Relaxed structures: ReGaSi

Films of ReGaSi with (110) faces were cut to different thicknesses. Each has the bulk's composition, and bare surfaces. The in-plane lattice was held at the bulk's, and all atoms relaxed.

The (110) surface of ReGaSi (P4/nmm), 4.5 Å film, relaxed in r2SCAN:
12
Lattice="8.0253 0 0 0 4.5102 0 0 0 15.2485" pbc="T T F"
Ga 4.691 1.128 6.41
Ga 3.335 3.383 6.41
Si 7.327 1.128 6.502
Si 0.698 3.383 6.502
Re 1.847 1.128 6.587
Re 6.178 3.383 6.587
Si 0.698 1.128 8.747
Re 6.178 1.128 8.662
Re 1.847 3.383 8.662
Si 7.327 3.383 8.747
Ga 3.335 1.128 8.839
Ga 4.691 3.383 8.839

The (110) surface of ReGaSi (P4/nmm), 4.5 Å film, relaxed in PBEsol:
12
Lattice="8.0276 0 0 0 4.4969 0 0 0 15.2485" pbc="T T F"
Ga 4.688 1.124 6.406
Ga 3.34 3.373 6.406
Si 7.332 1.124 6.493
Si 0.696 3.373 6.493
Re 1.852 1.124 6.598
Re 6.176 3.373 6.598
Re 6.176 1.124 8.651
Re 1.852 3.373 8.651
Si 0.696 1.124 8.756
Ga 3.34 1.124 8.843
Ga 4.688 3.373 8.843
Si 7.332 3.373 8.756

The (110) surface of ReGaSi (P4/nmm), 6.7 Å film, relaxed in r2SCAN:
18
Lattice="8.0253 0 0 0 4.5102 0 0 0 17.497" pbc="T T F"
Ga 4.684 1.128 6.361
Ga 3.341 3.383 6.361
Si 7.34 1.128 6.533
Si 0.686 3.383 6.533
Re 1.844 1.128 6.622
Re 6.181 3.383 6.622
Si 0.669 1.128 8.749
Ga 3.356 1.128 8.749
Re 6.169 1.128 8.749
Re 1.856 3.383 8.749
Ga 4.669 3.383 8.749
Si 7.357 3.383 8.749
Re 1.844 1.128 10.875
Re 6.181 3.383 10.875
Si 7.34 1.128 10.964
Si 0.686 3.383 10.964
Ga 4.684 1.128 11.136
Ga 3.341 3.383 11.136

The (110) surface of ReGaSi (P4/nmm), 6.7 Å film, relaxed in PBEsol:
18
Lattice="8.0276 0 0 0 4.4969 0 0 0 17.497" pbc="T T F"
Ga 4.677 1.124 6.377
Ga 3.351 3.373 6.377
Si 7.347 1.124 6.529
Si 0.68 3.373 6.529
Re 1.848 1.124 6.637
Re 6.179 3.373 6.637
Si 0.661 1.124 8.749
Ga 3.365 1.124 8.749
Re 6.168 1.124 8.749
Re 1.859 3.373 8.749
Ga 4.662 3.373 8.749
Si 7.366 3.373 8.749
Re 1.848 1.124 10.86
Re 6.179 3.373 10.86
Si 7.347 1.124 10.968
Si 0.68 3.373 10.968
Ga 4.677 1.124 11.12
Ga 3.351 3.373 11.12

The (110) surface of ReGaSi (P4/nmm), 9.0 Å film, relaxed in r2SCAN:
24
Lattice="8.0253 0 0 0 4.5102 0 0 0 19.7455" pbc="T T F"
Ga 4.717 1.128 6.335
Ga 3.308 3.383 6.335
Si 7.335 1.128 6.538
Si 0.69 3.383 6.538
Re 1.823 1.128 6.603
Re 6.202 3.383 6.603
Ga 3.352 1.128 8.702
Ga 4.674 3.383 8.702
Si 0.674 1.128 8.755
Re 6.164 1.128 8.779
Re 1.862 3.383 8.779
Si 7.352 3.383 8.755
Re 1.862 1.128 10.967
Ga 4.674 1.128 11.043
Si 7.352 1.128 10.99
Si 0.674 3.383 10.99
Ga 3.352 3.383 11.043
Re 6.164 3.383 10.967
Re 6.202 1.128 13.142
Re 1.823 3.383 13.142
Si 0.69 1.128 13.207
Si 7.335 3.383 13.207
Ga 3.308 1.128 13.41
Ga 4.717 3.383 13.41

The (110) surface of ReGaSi (P4/nmm), 9.0 Å film, relaxed in PBEsol:
24
Lattice="8.0276 0 0 0 4.4969 0 0 0 19.7455" pbc="T T F"
Ga 4.717 1.124 6.341
Ga 3.31 3.373 6.341
Si 7.338 1.124 6.541
Si 0.69 3.373 6.541
Re 1.827 1.124 6.616
Re 6.201 3.373 6.616
Ga 3.358 1.124 8.704
Ga 4.67 3.373 8.704
Si 0.67 1.124 8.758
Re 6.162 1.124 8.785
Re 1.865 3.373 8.785
Si 7.357 3.373 8.758
Re 1.865 1.124 10.961
Ga 4.67 1.124 11.041
Si 7.357 1.124 10.988
Si 0.67 3.373 10.988
Ga 3.358 3.373 11.041
Re 6.162 3.373 10.961
Re 6.201 1.124 13.13
Re 1.827 3.373 13.13
Si 0.69 1.124 13.204
Si 7.338 3.373 13.204
Ga 3.31 1.124 13.404
Ga 4.717 3.373 13.404

The (110) surface of ReGaSi (P4/nmm), 11.2 Å film, relaxed in r2SCAN:
30
Lattice="8.0253 0 0 0 4.5102 0 0 0 21.994" pbc="T T F"
Ga 4.705 1.128 6.337
Ga 3.321 3.383 6.337
Si 7.338 1.128 6.536
Si 0.687 3.383 6.536
Re 1.829 1.128 6.601
Re 6.196 3.383 6.601
Ga 3.34 1.128 8.698
Ga 4.686 3.383 8.698
Si 0.678 1.128 8.758
Re 6.173 1.128 8.777
Re 1.852 3.383 8.777
Si 7.347 3.383 8.758
Re 1.863 1.128 10.997
Ga 4.672 1.128 10.997
Si 7.349 1.128 10.997
Si 0.676 3.383 10.997
Ga 3.353 3.383 10.997
Re 6.163 3.383 10.997
Si 0.678 1.128 13.236
Re 6.173 1.128 13.217
Re 1.852 3.383 13.217
Si 7.347 3.383 13.236
Ga 3.34 1.128 13.296
Ga 4.686 3.383 13.296
Re 1.829 1.128 15.393
Re 6.196 3.383 15.393
Si 7.338 1.128 15.458
Si 0.687 3.383 15.458
Ga 4.705 1.128 15.657
Ga 3.321 3.383 15.657

The (110) surface of ReGaSi (P4/nmm), 11.2 Å film, relaxed in PBEsol:
30
Lattice="8.0276 0 0 0 4.4969 0 0 0 21.994" pbc="T T F"
Ga 4.707 1.124 6.338
Ga 3.321 3.373 6.338
Si 7.341 1.124 6.546
Si 0.687 3.373 6.546
Re 1.83 1.124 6.616
Re 6.197 3.373 6.616
Ga 3.348 1.124 8.7
Ga 4.68 3.373 8.7
Si 0.677 1.124 8.766
Re 6.171 1.124 8.786
Re 1.856 3.373 8.786
Si 7.351 3.373 8.766
Re 1.868 1.124 10.997
Ga 4.668 1.124 10.997
Si 7.352 1.124 10.997
Si 0.675 3.373 10.997
Ga 3.359 3.373 10.997
Re 6.16 3.373 10.997
Si 0.677 1.124 13.228
Re 6.171 1.124 13.208
Re 1.856 3.373 13.208
Si 7.351 3.373 13.228
Ga 3.348 1.124 13.294
Ga 4.68 3.373 13.294
Re 1.83 1.124 15.378
Si 7.341 1.124 15.448
Si 0.687 3.373 15.448
Re 6.197 3.373 15.378
Ga 4.707 1.124 15.656
Ga 3.321 3.373 15.656
